Relaxed surfaces of AlGeO3 (P-31m)

Miller indices refer to the conventional cell with roughly a = 4.8 Å, c = 5.8 Å. A slab's termination, or an adsorbate's site, needn't be the most stable one. Unless it was free, the lattice is the bulk crystal's, which may come from another functional.

A (0001) slab (6 Al, 6 Ge and 18 O atoms), relaxed in r2SCAN:
30
Lattice="4.8216 0 0 -2.4108 4.1756 0 0 0 28.8625" pbc="T T F"
Ge 0 0 6.917
O 3.165 0 7.626
O 0.828 1.434 7.626
O -1.583 2.741 7.626
Al 2.411 1.392 8.651
Al 0 2.784 8.651
O 1.667 0 9.697
O -0.833 1.443 9.697
O 1.577 2.732 9.697
Ge 0 0 10.331
Ge 0 0 12.744
O 3.16 0 13.391
O 0.831 1.439 13.391
O -1.58 2.737 13.391
Al 2.411 1.392 14.431
Al 0 2.784 14.431
O 1.661 0 15.471
O -0.831 1.439 15.471
O 1.58 2.737 15.471
Ge 0 0 16.118
Ge 0 0 18.532
O 3.155 0 19.166
O 0.833 1.443 19.166
O -1.577 2.732 19.166
Al 2.411 1.392 20.211
Al 0 2.784 20.211
O 1.656 0 21.237
O -0.828 1.434 21.237
O 1.583 2.741 21.237
Ge 0 0 21.945

A (11-24) slab (18 Al, 18 Ge and 54 O atoms), relaxed in r2SCAN:
90
Lattice="8.3512 0 0 0 11.2451 0 0 0 25.0812" pbc="T T F"
O 3.615 9.586 6.434
O 1.899 1.022 7.102
Al 2.402 10.645 7.166
O 0.965 9.678 7.399
O 6.384 9.19 7.574
O 7.284 0.491 7.701
Ge 8.344 4.979 7.844
Ge 4.647 9.22 7.776
O 6.985 3.72 8.064
O 1.459 3.9 8.053
Ge 7.81 10.124 8.128
O 4.205 4.031 8.187
Al 1.561 2.139 8.303
Al 7.029 1.968 8.498
O 3.869 10.831 8.571
Ge 4.239 7.18 9.195
Al 5.532 4.145 9.298
Al 2.902 4.236 9.318
O 0.002 6.043 9.326
O 2.784 6.139 9.278
O 5.637 6.059 9.304
O 5.576 2.029 9.445
O 0.149 2.074 9.516
O 2.813 2.157 9.533
Ge 4.14 1.024 9.691
Ge 8.281 9.192 10.402
O 1.511 4.343 10.648
O 6.936 4.252 10.639
Al 6.955 6.183 10.619
Al 1.411 6.257 10.57
O 6.896 8.066 10.631
O 1.403 8.151 10.561
O 4.208 4.24 10.718
O 4.184 8.16 10.699
Ge 0.088 3.312 10.895
O 5.615 10.161 11.844
Ge 4.179 11.212 11.824
O 0.013 6.272 11.873
Al 2.78 8.277 11.918
O 2.743 10.167 11.875
O 8.348 10.249 11.851
O 5.628 6.333 12.003
O 2.722 6.385 11.954
Al 5.564 8.241 11.953
Ge 4.157 5.328 12.099
Ge 0.018 2.033 12.982
O 1.454 0.976 13.127
O 6.899 1.028 13.078
Al 6.962 10.366 13.129
O 4.162 1.089 13.209
O 1.432 8.44 13.206
O 4.179 8.357 13.231
O 6.912 8.445 13.238
Al 1.396 10.329 13.164
Ge 8.348 7.394 13.257
Ge 4.087 4.049 14.187
O 2.665 3.018 14.434
O 5.59 3.109 14.442
O 8.319 3.121 14.363
O 8.342 10.447 14.383
Al 2.765 1.104 14.512
Al 5.572 1.178 14.462
O 2.773 10.456 14.521
O 5.631 10.541 14.45
Ge 4.246 9.415 14.679
Ge 0.036 6.337 15.391
O 1.363 5.204 15.549
O 4.027 5.287 15.565
O 6.951 5.332 15.636
O 1.392 1.222 15.803
O 4.173 1.318 15.756
O 6.889 1.302 15.777
Al 1.274 3.125 15.763
Al 6.995 3.216 15.783
Ge 8.288 0.181 15.886
O 0.307 7.775 16.51
Al 5.498 5.394 16.583
Al 2.614 5.222 16.778
O 8.322 3.331 16.894
O 2.717 3.461 17.029
O 5.542 3.641 17.017
Ge 4.717 8.482 16.953
Ge 4.183 2.382 17.238
Ge 7.88 9.386 17.305
O 5.243 6.87 17.381
O 6.143 9.416 17.507
O 3.211 8.928 17.682
Al 1.774 7.961 17.915
O 2.277 6.339 17.979
O 0.561 9.021 18.647

A (10-10) slab (6 Al, 6 Ge and 18 O atoms), relaxed in r2SCAN:
30
Lattice="4.8216 0 0 0 5.7846 0 0 0 25.149" pbc="T T F"
O 1.367 1.091 6.904
O 3.455 4.694 6.904
Al 0 0 7.226
Ge 2.272 1.682 8.307
Ge 2.549 4.103 8.307
O 3.965 1.045 8.404
O 0.856 4.739 8.404
Al 0 0 9.841
O 1.545 1.051 9.829
O 3.276 4.733 9.829
O 3.981 1.042 11.143
O 0.841 4.743 11.143
Al 2.411 0 11.17
O 1.658 1.037 12.575
Ge 0.001 1.69 12.575
Ge 4.821 4.095 12.575
O 3.164 4.748 12.575
Al 2.411 0 13.979
O 3.981 1.042 14.006
O 0.841 4.743 14.006
Al 0 0 15.308
O 1.545 1.051 15.32
O 3.276 4.733 15.32
O 3.965 1.045 16.745
O 0.856 4.739 16.745
Ge 2.272 1.682 16.842
Ge 2.549 4.103 16.842
Al 0 0 17.923
O 1.367 1.091 18.245
O 3.455 4.694 18.245

A (2-1-11) slab (10 Al, 10 Ge and 30 O atoms), relaxed in r2SCAN:
50
Lattice="7.5306 0 0 2.8999 6.9498 0 0 0 24.1187" pbc="T T F"
O 0.174 0.116 7.136
O 6.34 2.478 7.27
O 4.728 4.897 7.27
Al 6.159 0.77 7.699
Ge 2.51 1.673 7.731
Al 3.082 5.387 7.699
O 8.705 5.8 7.874
O 4.21 1.062 8.001
O 2.602 3.477 8.001
Ge 5.698 3.796 8.175
Ge 7.609 5.07 9.112
O 6.332 0.935 9.547
O 3.301 5.483 9.547
O 4.728 3.15 9.591
Al 4.529 1.308 9.852
Al 2.952 3.676 9.852
O 2.606 1.736 10.006
O 8.673 4.078 10.201
O 7.103 6.434 10.201
Ge 10.184 6.786 10.554
Ge 1.603 1.068 11.385
O 4.726 1.447 11.716
O 3.155 3.804 11.716
O 9.175 6.114 11.836
Al 8.881 4.258 12.059
Al 7.35 6.556 12.059
O 7.055 4.701 12.282
O 2.645 0.06 12.403
O 1.074 2.418 12.403
Ge 4.197 2.797 12.734
Ge 6.046 4.028 13.564
O 9.127 4.38 13.918
O 7.557 6.737 13.918
O 3.194 2.128 14.113
Al 2.848 0.188 14.266
Al 1.27 2.556 14.266
O 1.072 0.714 14.527
O 6.999 2.93 14.572
O 5.399 5.331 14.572
Ge 8.622 5.745 15.007
Ge 0.102 0.068 15.944
O 3.198 0.388 16.118
O 1.59 2.802 16.118
O 7.525 5.014 16.245
Ge 3.289 2.192 16.387
Al 7.172 3.095 16.42
Al 5.618 5.427 16.42
O 6.99 1.387 16.849
O 3.972 5.917 16.849
O 5.626 3.748 16.983
